Relaxed structures from a DFT study of As on C's site next to interstitial H in C (Fd-3m)

They can include metastable forms and reference structures, such as a clean host or a free molecule. Learned potentials proposed many of the starting structures, and made any amorphous part.

A periodic cell (AsC255H, charge +1, net moment 1 μB), relaxed in HSE06:
257
Lattice="-7.0913 7.0913 7.0913 7.0913 -7.0913 7.0913 7.0913 7.0913 -7.0913" pbc="T T T"
C 6.205 6.202 -6.202
C 7.092 5.318 -5.317
C 5.319 7.09 -5.316
C 4.434 6.205 -4.432
C 4.431 9.749 -4.43
C 5.32 5.317 -3.548
C 3.551 7.095 -3.548
C 5.317 8.864 -3.545
C 2.667 2.66 -2.658
C 9.752 2.67 -2.663
C 4.435 4.425 -2.668
C 7.975 4.436 -2.663
C 2.669 6.209 -2.666
C 6.205 6.205 -2.663
C 4.433 7.977 -2.663
C 3.549 1.772 -1.773
C 1.789 3.55 -1.766
C 5.32 3.539 -1.78
C 8.862 3.551 -1.773
C 3.55 5.307 -1.787
C 7.091 5.317 -1.777
C 5.317 7.087 -1.779
C 3.542 8.861 -1.779
C 10.594 1.768 -1.733
C 2.664 0.889 -0.884
C 6.205 0.889 -0.889
C 9.722 0.885 -0.86
C 0.922 2.662 -0.851
C 4.435 2.657 -0.889
C 7.976 2.659 -0.888
C 2.667 4.428 -0.888
C 6.206 4.421 -0.898
C 0.887 6.209 -0.885
C 4.432 6.179 -0.913
C 2.648 7.966 -0.91
C 6.202 7.976 -0.888
C 4.427 9.748 -0.89
C 2.657 11.521 -0.885
C 0.001 -0.002 0.005
C 3.547 0.005 -0.002
C 7.09 0.007 -0.001
C 10.632 -0.003 0.011
C 1.79 1.774 0.018
C 5.32 1.774 -0.002
C 8.851 1.774 0.012
C 0.006 3.55 0.017
C 3.549 3.54 0
C 7.092 3.542 -0.005
C 1.768 5.307 -0.004
C 5.319 5.296 -0.021
C 3.537 7.044 -0.047
C 7.094 7.085 -0.012
C 1.725 8.855 -0.047
C 5.304 8.862 -0.001
C 3.544 10.625 -0.001
C 4.411 7.918 0.831
C 2.6 9.712 0.828
C 2.657 -0.876 0.885
C 6.209 -0.871 0.884
C 9.75 -0.886 0.892
C 0.888 0.889 0.891
C 4.433 0.891 0.885
C 7.973 0.892 0.892
C 11.522 0.885 0.892
C -0.886 2.66 0.894
C 2.667 2.657 0.895
C 6.206 2.658 0.884
C 9.749 2.659 0.89
C 0.885 4.428 0.894
C 4.433 4.422 0.881
C 7.981 4.426 0.883
C -0.894 6.209 0.896
C 2.647 6.18 0.875
C 6.206 6.17 0.854
C 0.863 7.966 0.876
C 0.887 11.521 0.885
C 3.323 8.616 1.551
C 5.318 7.035 1.721
C 10.639 -1.773 1.774
C 3.543 -1.75 1.771
C 7.121 -1.735 1.774
C 1.77 0.005 1.775
C 5.32 0.011 1.772
C 8.871 0.012 1.775
C -0.001 1.772 1.777
C 3.549 1.774 1.776
C 7.089 1.776 1.774
C 10.638 1.775 1.775
C -1.777 3.544 1.778
C 1.772 3.54 1.777
C 5.319 3.541 1.77
C 8.866 3.544 1.773
C -0.015 5.307 1.777
C 3.539 5.302 1.766
C 7.095 5.304 1.765
C 1.725 7.044 1.765
C -1.776 7.095 1.778
C -0.007 8.861 1.77
C -1.773 10.634 1.775
C 1.771 10.625 1.772
H 3.87 9.503 2.098
C 6.318 7.853 2.519
C 2.603 7.918 2.638
C 9.757 -2.656 2.659
C 2.639 -2.619 2.664
C 6.255 -2.588 2.664
C 0.878 -0.876 2.66
C 4.434 -0.867 2.662
C 7.995 -0.863 2.66
C -0.889 0.888 2.661
C 2.658 0.891 2.661
C 6.205 0.894 2.659
C 9.755 0.892 2.659
C 0.883 2.657 2.662
C 4.432 2.658 2.659
C 7.978 2.66 2.658
C -0.895 4.425 2.662
C 2.653 4.422 2.661
C 6.206 4.424 2.656
C -2.66 6.205 2.662
C 0.859 6.179 2.659
C 4.427 6.181 2.654
C 8.002 6.179 2.655
C -0.89 7.977 2.661
C -2.658 9.749 2.659
C 0.883 9.748 2.655
C -0.886 11.522 2.658
C 1.757 -1.752 3.545
C 8.883 -1.755 3.544
C -0.005 0.005 3.545
C 3.544 0.011 3.548
C 7.097 0.014 3.545
C 1.77 1.774 3.548
C 5.316 1.777 3.544
C 8.865 1.776 3.544
C -3.544 3.543 3.546
C -0.008 3.539 3.548
C 3.543 3.541 3.546
C 7.091 3.544 3.544
C -1.776 5.317 3.548
C 1.751 5.296 3.547
C 5.316 5.305 3.543
C 3.493 7.035 3.545
C -3.544 7.09 3.547
C -0.007 7.087 3.545
C 7.126 7.052 3.533
C -1.773 8.864 3.545
C 1.771 8.862 3.532
C -3.541 10.635 3.542
C 0 10.636 3.543
C 7.145 -3.492 3.56
C 3.527 -3.417 3.601
C 5.332 -1.732 3.56
C 8.013 -2.627 4.439
C 2.657 -0.871 4.436
C 6.213 -0.862 4.441
C 0.883 0.889 4.433
C 4.431 0.894 4.432
C 7.976 0.892 4.427
C -0.891 2.657 4.433
C 2.656 2.658 4.433
C 6.198 2.66 4.426
C 9.75 2.66 4.429
C -2.661 4.431 4.433
C 0.875 4.421 4.434
C 4.428 4.424 4.434
C 7.979 4.429 4.43
C -4.429 6.202 4.432
C -0.891 6.205 4.433
C 2.626 6.17 4.434
C 6.201 6.192 4.429
C -2.658 7.979 4.43
C 0.884 7.976 4.43
C -0.886 9.748 4.428
C 4.436 -2.588 4.482
C 4.291 7.853 4.546
C 6.35 -4.301 4.578
C 7.098 -1.756 5.326
C 3.546 -1.735 5.348
C 1.771 0.007 5.318
C 5.317 0.014 5.324
C 8.861 -0.002 5.307
C -0.004 1.773 5.319
C 3.547 1.776 5.317
C 7.079 1.776 5.306
C -1.776 3.545 5.319
C 1.768 3.542 5.32
C 5.316 3.544 5.318
C 8.86 3.543 5.315
C -3.545 5.318 5.319
C -0.005 5.317 5.318
C 3.537 5.304 5.323
C 7.092 5.314 5.319
C -5.314 7.089 5.321
C -1.774 7.096 5.314
C 1.76 7.085 5.322
C 0 8.864 5.315
C 7.144 -5.303 5.372
C 5.332 -3.492 5.373
C 5.305 7.052 5.354
C 6.205 -6.203 6.218
C 4.433 -4.428 6.221
C 2.661 -2.652 6.21
C 6.211 -2.627 6.241
C 0.888 -0.888 6.198
C 4.432 -0.863 6.223
C 2.664 0.892 6.201
C 6.199 0.892 6.204
C 0.885 2.659 6.204
C 4.431 2.66 6.206
C 7.954 2.657 6.182
C -0.891 4.436 6.203
C 2.655 4.426 6.208
C 6.202 4.429 6.206
C -6.205 6.204 6.205
C -2.659 6.215 6.198
C 0.879 6.203 6.207
C 4.427 6.179 6.23
C 5.318 -5.318 7.102
C 3.543 -3.541 7.098
C 1.773 -1.772 7.092
C 5.317 -1.755 7.111
C 3.547 0.012 7.099
C 7.079 -0.002 7.089
C 1.784 1.774 7.079
C 5.316 1.776 7.093
C 3.546 3.544 7.093
C 7.087 3.544 7.088
C -0.001 3.551 7.09
C -5.318 5.318 7.093
C -1.774 5.34 7.076
C 1.773 5.32 7.092
C 5.317 5.306 7.103
C 0.912 0.885 7.95
C 4.431 -2.656 7.985
C 2.664 -0.886 7.978
C 4.431 0.892 7.983
C -0.89 2.67 7.98
C 2.663 2.659 7.977
C 6.202 2.66 7.977
C 0.89 4.44 7.98
C 4.432 4.426 7.984
C -2.655 4.472 7.958
C 0.039 1.768 8.822
C -1.718 3.674 8.846
C 3.546 -1.773 8.867
C 1.783 -0.003 8.86
C 3.548 1.775 8.866
C 1.779 3.55 8.862
C 2.664 0.885 9.75
C 2.665 -2.665 9.751
C 0.902 2.663 9.752
C -2.598 3.052 9.812
C 1.784 -1.785 10.636
As -1.761 1.784 10.649
C 1.782 1.774 10.637
C 0.899 0.889 11.524

A periodic cell (AsC255H), relaxed in HSE06:
257
Lattice="-7.0913 7.0913 7.0913 7.0913 -7.0913 7.0913 7.0913 7.0913 -7.0913" pbc="T T T"
C 6.201 6.202 -6.2
C 7.088 5.319 -5.317
C 5.317 7.09 -5.315
C 6.203 4.431 -4.431
C 4.432 6.205 -4.43
C 3.55 3.548 -3.545
C 5.319 5.318 -3.546
C 3.551 7.097 -3.544
C 2.668 2.665 -2.657
C 9.732 2.658 -2.656
C 4.435 4.433 -2.66
C 7.973 4.433 -2.662
C 2.671 6.217 -2.659
C 6.205 6.204 -2.662
C 4.434 7.98 -2.661
C 2.66 9.75 -2.66
C 3.549 1.774 -1.772
C 5.319 3.54 -1.779
C 8.857 3.547 -1.772
C 1.793 3.561 -1.764
C 3.552 5.323 -1.774
C 7.091 5.315 -1.779
C 1.776 7.098 -1.773
C 5.32 7.091 -1.777
C 3.546 8.865 -1.776
C 10.57 1.758 -1.724
C 2.664 0.89 -0.883
C 6.201 0.886 -0.886
C 4.434 2.658 -0.887
C 7.971 2.655 -0.884
C 2.671 4.44 -0.882
C 6.205 4.42 -0.899
C 0.892 6.217 -0.881
C 4.436 6.203 -0.893
C 2.658 7.981 -0.891
C 9.708 0.882 -0.846
C 0.926 2.68 -0.846
C -0.002 0.002 0.008
C 3.546 0.003 -0.001
C 7.084 0 0.004
C 10.621 -0.009 0.02
C 1.79 1.779 0.018
C 5.317 1.772 0
C 8.842 1.769 0.021
C 3.55 3.545 0.003
C 7.09 3.539 -0.005
C 0.008 3.561 0.02
C 1.776 5.324 0.004
C 5.322 5.297 -0.022
C -0.001 7.098 0.004
C 3.544 7.091 -0.007
C 1.761 8.866 -0.011
C 6.208 6.164 0.844
C 2.656 -0.881 0.884
C 6.201 -0.882 0.885
C 9.742 -0.891 0.898
C 0.889 0.89 0.891
C 4.432 0.887 0.887
C 7.965 0.886 0.898
C 11.517 0.884 0.896
C -0.885 2.665 0.896
C 2.669 2.659 0.897
C 6.203 2.656 0.886
C 9.747 2.656 0.892
C 0.89 4.44 0.898
C 4.434 4.426 0.883
C 7.981 4.42 0.878
C -0.887 6.217 0.898
C 2.66 6.207 0.888
C 0.882 7.981 0.885
C 4.432 7.974 0.869
C -0.888 9.75 0.887
C 2.637 9.75 0.865
C 0.881 11.526 0.884
C 5.332 7.042 1.707
C 3.515 8.871 1.743
C 3.541 -1.764 1.769
C 7.091 -1.766 1.772
C 10.637 -1.775 1.778
C 1.772 0.003 1.774
C 5.317 0.003 1.773
C 8.859 0.001 1.78
C 0 1.774 1.776
C 3.55 1.773 1.778
C 7.085 1.771 1.778
C 10.634 1.772 1.778
C -1.772 3.548 1.778
C 1.775 3.545 1.778
C 5.319 3.541 1.771
C 8.866 3.54 1.773
C -0.002 5.323 1.78
C 3.544 5.313 1.772
C 7.1 5.298 1.758
C -1.772 7.097 1.778
C 1.765 7.091 1.772
C -0.003 8.865 1.773
C -1.774 10.632 1.778
C 1.763 10.641 1.769
C 9.756 -2.656 2.662
C 2.637 -2.638 2.66
C 6.208 -2.642 2.66
C 0.88 -0.881 2.659
C 4.43 -0.88 2.658
C 7.979 -0.88 2.663
C -0.888 0.887 2.66
C 2.66 0.887 2.66
C 6.202 0.888 2.662
C 9.749 0.888 2.663
C -2.658 2.657 2.661
C 0.886 2.658 2.661
C 4.433 2.657 2.661
C 7.977 2.657 2.66
C -0.888 4.433 2.663
C 2.655 4.426 2.662
C 6.207 4.423 2.653
C -2.657 6.205 2.66
C 0.88 6.203 2.663
C 4.43 6.191 2.657
C -0.889 7.98 2.662
C 2.641 7.974 2.66
C -2.658 9.748 2.661
C 0.88 9.752 2.658
C 3.515 -3.516 3.539
C 1.761 -1.762 3.543
C 5.319 -1.762 3.546
C 8.885 -1.751 3.549
C -0.003 0.002 3.544
C 3.546 0.003 3.545
C 7.091 0.004 3.548
C -1.773 1.772 3.546
C 1.772 1.772 3.545
C 5.319 1.773 3.546
C 8.864 1.773 3.547
C -3.541 3.541 3.545
C -0.006 3.54 3.547
C 3.543 3.541 3.547
C 7.092 3.542 3.544
C -1.774 5.318 3.547
C 1.75 5.297 3.549
C 5.315 5.302 3.542
C -3.543 7.09 3.544
C -0.005 7.091 3.548
C -1.773 8.863 3.546
C 1.761 8.863 3.546
C -0.003 10.636 3.545
C 7.14 -3.48 3.56
C 3.479 7.042 3.56
C 4.432 -2.642 4.435
C 8.018 -2.617 4.436
C 2.658 -0.882 4.429
C 6.208 -0.878 4.436
C 0.886 0.886 4.429
C 4.434 0.888 4.43
C 7.978 0.889 4.433
C -0.889 2.656 4.43
C 2.658 2.656 4.431
C 6.204 2.658 4.431
C -2.659 4.431 4.431
C 0.873 4.42 4.432
C 4.426 4.423 4.434
C 7.98 4.427 4.429
C -4.427 6.202 4.429
C -0.89 6.204 4.433
C 2.617 6.164 4.436
C 6.197 6.174 4.425
C -2.659 7.978 4.431
C 0.877 7.974 4.436
C -0.889 9.748 4.43
C 6.344 -4.227 4.571
C 4.227 7.838 4.571
C 3.544 -1.766 5.319
C 7.101 -1.752 5.329
C 1.776 0 5.312
C 5.32 0.004 5.319
C 0 1.771 5.314
C 3.551 1.771 5.313
C 7.089 1.774 5.316
C -1.774 3.545 5.316
C 1.767 3.539 5.317
C 5.317 3.542 5.319
C 8.863 3.544 5.315
C -3.545 5.319 5.315
C -0.007 5.315 5.318
C 3.53 5.298 5.327
C 7.089 5.31 5.317
C -5.311 7.093 5.317
C -1.775 7.093 5.316
C 1.752 7.081 5.329
C -0.005 8.862 5.319
C 7.141 -5.275 5.368
C 5.332 -3.48 5.368
C 5.274 7.041 5.368
C 6.197 -6.198 6.235
C 4.43 -4.43 6.219
C 2.66 -2.66 6.203
C 6.208 -2.617 6.246
C 0.892 -0.892 6.193
C 4.436 -0.88 6.207
C -0.883 0.883 6.196
C 2.671 0.886 6.192
C 6.205 0.889 6.205
C -2.661 2.661 6.199
C 0.888 2.655 6.198
C 4.432 2.657 6.204
C 7.971 2.66 6.199
C -4.435 4.435 6.2
C -0.89 4.433 6.201
C 2.65 4.42 6.209
C 6.201 4.427 6.208
C -2.66 6.211 6.199
C 0.874 6.199 6.211
C 4.411 6.164 6.245
C 5.314 -5.315 7.107
C 3.544 -3.544 7.097
C 1.776 -1.777 7.086
C 5.322 -1.751 7.112
C 0.01 -0.01 7.071
C 3.552 0.001 7.086
C -1.773 1.772 7.08
C 1.793 1.769 7.069
C 5.319 1.773 7.091
C -3.55 3.549 7.082
C 0 3.547 7.084
C 3.546 3.54 7.094
C 7.088 3.544 7.09
C -5.322 5.322 7.088
C -1.776 5.33 7.08
C 1.767 5.314 7.095
C 5.312 5.301 7.109
C 0.927 0.882 7.936
C 4.434 -2.656 7.983
C 2.671 -0.891 7.969
C 4.435 0.888 7.977
C -0.883 2.658 7.96
C 2.664 2.656 7.974
C 0.884 4.431 7.979
C 4.432 4.422 7.988
C -2.659 4.454 7.956
C 1.793 -0.009 8.849
C 0.049 1.758 8.798
C -1.78 3.575 8.834
C 3.55 -1.775 8.864
C 3.55 1.772 8.862
C 1.778 3.547 8.863
C -0.748 0.747 9.546
C -2.764 2.763 9.646
C 0.926 -0.927 9.73
C 2.668 0.884 9.745
C 0.9 2.661 9.749
C 2.669 -2.67 9.751
C 1.79 -1.791 10.631
C 0.049 -0.05 10.593
C 1.788 1.776 10.633
As -1.707 1.707 10.703
H -0.883 0.883 11.527
C 0.916 0.893 11.516
C 0.882 -0.883 13.292

A periodic cell (AsC255H, charge +1, net moment 1 μB), relaxed in DD-r2SCAN (17.3% exact exchange):
257
Lattice="-7.0913 7.0913 7.0913 7.0913 -7.0913 7.0913 7.0913 7.0913 -7.0913" pbc="T T T"
C 7.091 7.088 -7.086
C 6.203 6.201 -6.202
C 7.09 5.317 -5.318
C 5.318 7.089 -5.317
C 4.433 6.204 -4.433
C 6.201 7.978 -4.431
C 4.43 9.748 -4.43
C 5.319 5.316 -3.549
C 3.549 7.094 -3.548
C 7.085 7.095 -3.546
C 5.315 8.862 -3.546
C 3.546 10.633 -3.546
C 2.665 2.659 -2.659
C 9.751 2.669 -2.663
C 4.433 4.424 -2.668
C 7.974 4.435 -2.663
C 2.667 6.208 -2.666
C 6.204 6.204 -2.663
C 4.431 7.976 -2.663
C 1.788 3.549 -1.767
C 5.319 3.538 -1.78
C 8.861 3.55 -1.774
C 3.548 5.306 -1.788
C 7.089 5.316 -1.778
C 5.315 7.086 -1.779
C 3.54 8.86 -1.78
C 10.593 1.766 -1.734
C 2.662 0.888 -0.885
C 9.721 0.884 -0.861
C 0.92 2.661 -0.852
C 4.433 2.656 -0.889
C 7.975 2.658 -0.888
C 2.665 4.427 -0.888
C 6.205 4.42 -0.898
C 0.885 6.208 -0.886
C 4.43 6.178 -0.913
C 7.978 6.202 -0.893
C 2.646 7.965 -0.91
C 6.2 7.975 -0.888
C 4.426 9.747 -0.89
C 2.656 11.519 -0.886
C 3.545 0.004 -0.002
C 7.089 0.006 -0.001
C 10.631 -0.004 0.01
C 1.788 1.773 0.017
C 5.318 1.773 -0.003
C 8.85 1.773 0.011
C 12.408 1.773 0.01
C 0.005 3.549 0.017
C 3.548 3.539 -0.001
C 7.09 3.541 -0.005
C 1.767 5.306 -0.004
C 5.318 5.295 -0.021
C 8.863 5.318 0
C 3.536 7.043 -0.047
C 7.092 7.084 -0.013
C 1.724 8.854 -0.047
C 5.302 8.862 -0.001
C 3.543 10.624 -0.001
C 1.772 12.408 0.001
C 4.408 7.917 0.831
C 2.599 9.71 0.828
C 2.655 -0.877 0.884
C 6.207 -0.872 0.884
C 9.749 -0.887 0.891
C 0.887 0.888 0.891
C 4.432 0.89 0.885
C 7.972 0.891 0.892
C 11.521 0.884 0.892
C -0.887 2.659 0.894
C 2.666 2.656 0.895
C 6.204 2.657 0.884
C 9.747 2.658 0.89
C 0.883 4.427 0.894
C 4.432 4.42 0.881
C 7.979 4.425 0.882
C -0.895 6.208 0.896
C 2.646 6.179 0.875
C 6.204 6.169 0.854
C 0.861 7.965 0.875
C 0.886 11.519 0.885
C 3.321 8.614 1.549
C 5.316 7.034 1.721
C 3.541 -1.751 1.77
C 10.638 -1.774 1.774
C 7.119 -1.736 1.774
C 1.769 0.004 1.774
C 5.319 0.01 1.772
C 8.87 0.01 1.775
C -0.002 1.771 1.777
C 3.547 1.773 1.776
C 7.088 1.775 1.774
C 10.637 1.774 1.775
C -1.778 3.543 1.777
C 1.771 3.539 1.777
C 5.317 3.54 1.77
C 8.864 3.543 1.773
C -0.016 5.306 1.777
C 3.537 5.301 1.766
C 7.094 5.303 1.765
C 1.724 7.043 1.765
C -1.777 7.094 1.778
C -0.009 8.86 1.769
C -1.774 10.633 1.775
C 1.77 10.624 1.772
H 3.869 9.508 2.097
C 6.315 7.855 2.521
C 2.602 7.917 2.637
C 9.756 -2.657 2.659
C 2.639 -2.62 2.664
C 6.253 -2.589 2.663
C 0.877 -0.877 2.66
C 4.433 -0.868 2.661
C 7.994 -0.865 2.659
C 2.656 0.89 2.661
C 6.203 0.893 2.659
C 9.754 0.891 2.659
C 0.882 2.656 2.662
C 4.43 2.657 2.659
C 7.977 2.659 2.658
C -0.897 4.424 2.662
C 2.652 4.42 2.661
C 6.204 4.423 2.655
C 9.754 4.425 2.66
C -2.662 6.204 2.662
C 0.858 6.178 2.659
C 4.425 6.18 2.654
C 8 6.178 2.654
C -0.892 7.976 2.66
C -2.659 9.748 2.659
C 0.881 9.747 2.655
C -0.887 11.521 2.658
C 1.756 -1.753 3.545
C 8.882 -1.756 3.544
C 3.543 0.01 3.548
C 7.095 0.013 3.545
C 1.768 1.773 3.547
C 5.315 1.776 3.543
C 8.864 1.775 3.543
C -0.009 3.538 3.548
C 3.541 3.54 3.546
C 7.089 3.542 3.544
C -1.778 5.316 3.547
C 1.75 5.295 3.547
C 5.314 5.304 3.543
C 8.874 5.305 3.544
C 3.492 7.034 3.545
C -3.545 7.089 3.547
C -0.008 7.086 3.544
C 7.124 7.052 3.532
C -1.774 8.862 3.544
C 1.77 8.862 3.531
C -3.543 10.634 3.542
C -0.002 10.635 3.543
C 7.144 -3.493 3.56
C 3.528 -3.419 3.599
C 5.331 -1.732 3.559
C 8.012 -2.628 4.438
C 2.655 -0.872 4.436
C 6.212 -0.863 4.44
C 0.881 0.888 4.433
C 4.43 0.893 4.432
C 7.975 0.891 4.426
C -0.893 2.656 4.433
C 2.655 2.657 4.433
C 6.197 2.658 4.426
C 9.748 2.659 4.429
C -2.662 4.43 4.433
C 0.873 4.42 4.434
C 4.426 4.423 4.433
C 7.977 4.428 4.429
C -4.431 6.201 4.432
C -0.892 6.204 4.433
C 2.625 6.169 4.433
C 6.2 6.191 4.429
C -2.659 7.978 4.43
C 0.883 7.975 4.429
C -0.887 9.747 4.428
C 4.435 -2.589 4.482
C 4.292 7.855 4.544
C 6.346 -4.305 4.575
C 7.097 -1.757 5.326
C 3.545 -1.736 5.348
C 1.77 0.006 5.318
C 5.316 0.013 5.324
C 8.86 -0.003 5.306
C -0.006 1.772 5.319
C 3.545 1.775 5.317
C 7.077 1.775 5.306
C -1.777 3.544 5.318
C 1.766 3.541 5.319
C 5.315 3.542 5.318
C 8.859 3.542 5.314
C -3.546 5.317 5.319
C -0.007 5.316 5.318
C 3.536 5.303 5.323
C 7.09 5.313 5.319
C -5.315 7.088 5.32
C -1.775 7.095 5.314
C 1.758 7.084 5.321
C -3.544 8.862 5.318
C -0.001 8.863 5.314
C 7.142 -5.304 5.371
C 5.331 -3.493 5.373
C 5.303 7.052 5.353
C 6.204 -6.204 6.218
C 4.432 -4.429 6.221
C 2.659 -2.653 6.209
C 6.21 -2.628 6.241
C 4.43 -0.865 6.223
C 2.663 0.891 6.201
C 6.197 0.891 6.204
C 0.883 2.658 6.204
C 4.429 2.659 6.205
C 7.952 2.655 6.181
C -0.892 4.435 6.203
C 2.654 4.425 6.208
C 6.2 4.428 6.206
C -2.66 6.214 6.197
C 0.878 6.202 6.207
C 4.426 6.178 6.229
C 7.976 6.203 6.205
C -0.887 7.979 6.202
C 3.542 -3.542 7.098
C 5.315 -1.756 7.111
C 3.546 0.01 7.099
C 7.077 -0.003 7.089
C 1.783 1.773 7.079
C 5.315 1.775 7.093
C 3.544 3.543 7.093
C 7.086 3.542 7.088
C -0.003 3.55 7.09
C -1.776 5.338 7.077
C 1.772 5.318 7.091
C 5.315 5.305 7.103
C 0.91 0.884 7.95
C 4.43 -2.657 7.984
C 2.662 -0.887 7.977
C 4.43 0.891 7.982
C -0.892 2.669 7.98
C 2.661 2.658 7.976
C 6.2 2.659 7.977
C 0.889 4.439 7.979
C 4.431 4.425 7.983
C -2.656 4.471 7.959
C 0.038 1.766 8.822
C -1.721 3.673 8.848
C 3.545 -1.774 8.867
C 1.782 -0.004 8.86
C 3.546 1.774 8.865
C 1.778 3.549 8.862
C 2.663 0.884 9.75
C 0.901 2.662 9.752
C -2.601 3.045 9.81
As -1.763 1.784 10.648
C 1.781 1.773 10.637
C 0.898 0.888 11.524
